Relaxed point defects in Cd2SnGeN4 (I-4)

Each is one defect in a periodic cell, named by the atoms that it adds and removes. Nearby atoms may have rearranged, and its site needn't be the most stable one. Unless it was free, the lattice is the bulk crystal's, which may come from another functional.

One N vacancy (Cd16Ge8N31Sn8, charge -1), loosely relaxed in r2SCAN:
63
Lattice="-9.9924 0 0 0 -9.9924 0 -4.9962 -4.9962 9.1615" pbc="T T T"
Cd -9.96 -9.983 0.027
Cd -5.041 -9.983 0.04
Ge -2.479 -7.502 0.008
Ge -7.493 -2.479 0.03
Ge -2.495 -2.487 0.003
N -6.511 -6.311 1.039
N -3.486 -8.663 1.077
N -1.453 -6.364 1.094
N -8.505 -3.657 1.082
N -3.483 -3.66 1.084
N -6.54 -1.308 1.13
N -1.482 -1.332 1.086
Cd -9.863 -7.598 2.187
Sn -2.49 -9.993 2.293
Sn -7.662 -9.945 2.277
Cd -5.027 -7.506 2.272
Sn -7.496 -4.991 2.276
Sn -2.487 -5.016 2.282
Cd -9.989 -2.504 2.326
Cd -5.009 -2.478 2.291
N -3.821 -10.985 3.505
N -11.098 -9 3.47
N -6.196 -9.012 3.463
N -8.833 -6.031 3.46
N -3.837 -6.006 3.48
N -11.161 -4.017 3.507
N -6.161 -4.006 3.493
N -8.822 -11.072 3.602
Cd -2.478 -7.501 4.539
Cd -12.486 -12.49 4.584
Ge -9.981 -10.019 4.608
Ge -5.015 -9.979 4.552
Cd -7.483 -7.512 4.583
Ge -9.995 -5.031 4.567
Ge -4.994 -5.006 4.566
Cd -7.482 -2.536 4.608
N -5.997 -11.153 5.643
N -4.009 -8.787 5.615
N -3.999 -3.839 5.646
N -11.004 -11.158 5.687
N -8.999 -8.824 5.677
N -11.001 -6.181 5.65
N -6.002 -6.152 5.659
N -9.017 -3.879 5.679
Sn -4.985 -12.475 6.845
Cd -12.487 -9.927 6.834
Sn -10.009 -12.509 6.887
Cd -7.487 -9.998 6.861
Sn -9.991 -7.483 6.883
Sn -4.991 -7.481 6.865
Cd -12.483 -4.989 6.857
Cd -7.486 -4.992 6.892
N -13.672 -11.397 8.003
N -11.381 -13.471 8.111
N -6.276 -13.496 8.11
N -8.644 -11.51 8.081
N -11.327 -8.469 8.103
N -6.337 -8.474 8.07
N -13.658 -6.47 8.106
N -8.671 -6.476 8.109
Ge -12.592 -12.431 9.141
Cd -9.977 -9.984 9.143
Cd -5.011 -9.969 9.149

One interstitial Ge atom (Cd16Ge9N32Sn8, charge +3, atomic moments summing to 0.8 μB), loosely relaxed in r2SCAN:
65
Lattice="-9.9924 0 0 0 -9.9924 0 -4.9962 -4.9962 9.1615" pbc="T T T"
Cd -9.967 -9.992 0.003
Ge -7.488 -2.499 0.002
Ge -7.472 -7.499 0.053
N -3.444 -8.682 1.042
N -8.569 -3.639 1.042
N -1.494 -1.32 1.042
N -8.479 -8.665 1.094
N -1.438 -6.336 1.054
N -3.437 -3.618 1.143
N -6.514 -1.327 1.082
N -6.621 -6.405 1.413
Ge -5.152 -5.22 1.936
Sn -7.533 -10.019 2.308
Sn -2.452 -10.003 2.281
Cd -4.963 -7.898 2.344
Cd -10.003 -7.558 2.287
Sn -2.305 -4.959 2.259
Cd -10.016 -2.429 2.28
Cd -4.971 -2.329 2.277
Sn -7.851 -4.972 2.364
N -3.93 -5.899 3.305
N -6.083 -4.179 3.285
N -8.844 -11.004 3.533
N -3.794 -10.961 3.513
N -11.158 -9.003 3.521
N -11.127 -3.938 3.54
N -6.229 -9.079 3.6
N -8.952 -6.062 3.621
Cd -12.487 -12.459 4.596
Cd -7.525 -12.45 4.636
Ge -10.001 -9.996 4.612
Ge -4.976 -10.029 4.616
Cd -12.491 -7.533 4.587
Cd -7.499 -7.504 4.6
Ge -10.054 -4.976 4.652
Ge -4.984 -4.997 4.674
N -5.944 -11.243 5.65
N -10.987 -11.163 5.69
N -9.019 -8.819 5.689
N -4.006 -8.813 5.654
N -5.991 -6.171 5.657
N -11.113 -6.115 5.667
N -8.97 -3.846 5.667
N -3.974 -3.825 5.66
Cd -7.411 -9.979 6.756
Sn -10.026 -7.419 6.811
Sn -9.981 -12.502 6.872
Sn -4.948 -12.507 6.926
Cd -12.495 -9.99 6.86
Sn -4.98 -7.487 6.888
Cd -7.473 -4.986 6.9
Cd -12.503 -4.949 6.976
N -8.571 -11.516 8
N -11.336 -8.455 8.038
N -6.35 -8.488 8.046
N -6.294 -13.502 8.098
N -13.599 -11.486 8.12
N -13.651 -6.498 8.099
N -8.673 -6.49 8.055
N -11.276 -13.451 8.152
Cd -9.735 -9.808 8.638
Ge -7.454 -12.488 9.148
Cd -5.008 -9.986 9.058
Ge -7.478 -7.457 9.119
Cd -9.982 -5.021 9.137

Ge in place of one N atom (Cd16Ge9N31Sn8, charge +1, atomic moments summing to 1.4 μB), loosely relaxed in r2SCAN:
64
Lattice="-9.9924 0 0 0 -9.9924 0 -4.9962 -4.9962 9.1615" pbc="T T T"
Cd -5.004 -0.001 0.002
Ge -8.777 -8.641 1.05
N -6.435 -6.273 1.027
N -3.461 -8.679 1.063
N -1.508 -6.298 1.064
N -8.482 -3.678 1.06
N -3.506 -3.684 1.058
N -6.448 -1.395 1.072
N -1.529 -1.411 1.098
Cd -4.998 -7.524 2.25
Sn -2.487 -10.025 2.279
Sn -7.472 -4.99 2.271
Sn -2.519 -4.979 2.285
Cd -9.971 -2.52 2.291
Cd -4.96 -2.541 2.3
Sn -7.431 -10.206 2.44
Cd -10.252 -7.306 2.598
N -3.797 -11.033 3.493
N -11.163 -9.067 3.546
N -6.11 -9.037 3.495
N -8.779 -5.969 3.53
N -3.834 -6.018 3.474
N -11.147 -4.016 3.492
N -6.132 -4.034 3.497
N -8.795 -11.154 3.631
Cd -7.459 -7.533 4.537
Ge -9.943 -10.047 4.597
Ge -4.95 -10.032 4.564
Cd -2.524 -7.477 4.584
Ge -9.98 -4.979 4.591
Ge -4.974 -5.028 4.579
Cd -7.419 -2.601 4.647
Cd -12.458 -2.518 4.586
N -5.967 -11.172 5.64
N -8.967 -8.835 5.638
N -3.979 -8.827 5.598
N -10.979 -6.176 5.629
N -10.964 -11.185 5.657
N -5.978 -6.191 5.654
N -8.972 -3.871 5.683
N -3.974 -3.857 5.652
Cd -12.408 -9.898 6.744
Sn -9.923 -12.485 6.84
Sn -4.946 -12.482 6.836
Cd -7.461 -10.008 6.834
Sn -4.989 -7.56 6.827
Sn -9.963 -7.491 6.841
Cd -7.493 -5.043 6.836
Cd -12.466 -5.003 6.87
N -13.614 -11.334 7.908
N -11.282 -13.46 8.03
N -6.32 -13.468 8.03
N -13.622 -6.554 8.024
N -8.616 -11.495 8.068
N -11.29 -8.488 8.053
N -6.323 -8.51 8.068
N -8.652 -6.499 8.08
Ge -12.387 -12.272 8.944
Cd -5.233 -5.255 8.898
Cd -14.975 -10 9.143
Cd -9.936 -9.968 9.092
Ge -12.464 -7.527 9.146
Ge -7.511 -7.537 9.142
Ge -7.47 -12.494 9.159

Ge in place of one N atom (Cd16Ge9N31Sn8, charge +2, atomic moments summing to 0.7 μB), loosely relaxed in r2SCAN:
64
Lattice="-9.9924 0 0 0 -9.9924 0 -4.9962 -4.9962 9.1615" pbc="T T T"
Ge -7.466 -2.512 0.005
Cd -4.997 -0.002 0.005
Ge -8.773 -8.684 1.042
N -6.436 -6.272 1.034
N -3.459 -8.679 1.061
N -1.495 -6.312 1.051
N -8.483 -3.667 1.063
N -3.512 -3.69 1.052
N -6.445 -1.375 1.085
N -1.535 -1.419 1.101
Cd -4.993 -7.523 2.247
Sn -2.497 -10.032 2.274
Sn -7.468 -4.976 2.267
Sn -2.518 -4.981 2.273
Cd -9.969 -2.512 2.293
Cd -4.953 -2.539 2.31
Sn -7.406 -10.205 2.48
Cd -10.286 -7.316 2.6
N -3.795 -11.023 3.507
N -11.129 -9.082 3.515
N -6.097 -9.018 3.513
N -8.78 -6.008 3.49
N -3.83 -6.019 3.467
N -11.143 -4.024 3.475
N -6.135 -4.03 3.502
N -8.786 -11.16 3.641
Ge -9.929 -10.058 4.61
Ge -4.941 -10.018 4.584
Cd -7.446 -7.527 4.567
Cd -2.531 -7.488 4.566
Ge -9.989 -4.999 4.567
Ge -4.968 -5.026 4.575
Cd -12.452 -2.523 4.574
Cd -7.417 -2.608 4.664
N -5.966 -11.163 5.643
N -8.965 -8.835 5.643
N -3.962 -8.812 5.62
N -10.98 -6.195 5.606
N -3.967 -3.854 5.643
N -10.969 -11.188 5.66
N -5.968 -6.182 5.661
N -8.988 -3.896 5.671
Sn -9.935 -12.502 6.835
Sn -4.94 -12.479 6.823
Cd -7.46 -10.007 6.842
Cd -12.402 -9.899 6.756
Sn -9.965 -7.492 6.842
Sn -4.978 -7.54 6.845
Cd -7.504 -5.051 6.824
Cd -12.456 -5.009 6.833
N -13.621 -11.334 7.915
N -11.306 -13.473 8.047
N -6.323 -13.466 8.013
N -8.627 -11.507 8.059
N -11.304 -8.47 8.058
N -6.32 -8.502 8.065
N -13.627 -6.498 8.069
N -8.655 -6.498 8.079
Ge -12.382 -12.244 8.943
Cd -5.297 -5.245 8.888
Ge -7.477 -12.5 9.148
Cd -14.974 -9.985 9.139
Cd -9.94 -9.965 9.082
Ge -7.517 -7.542 9.139
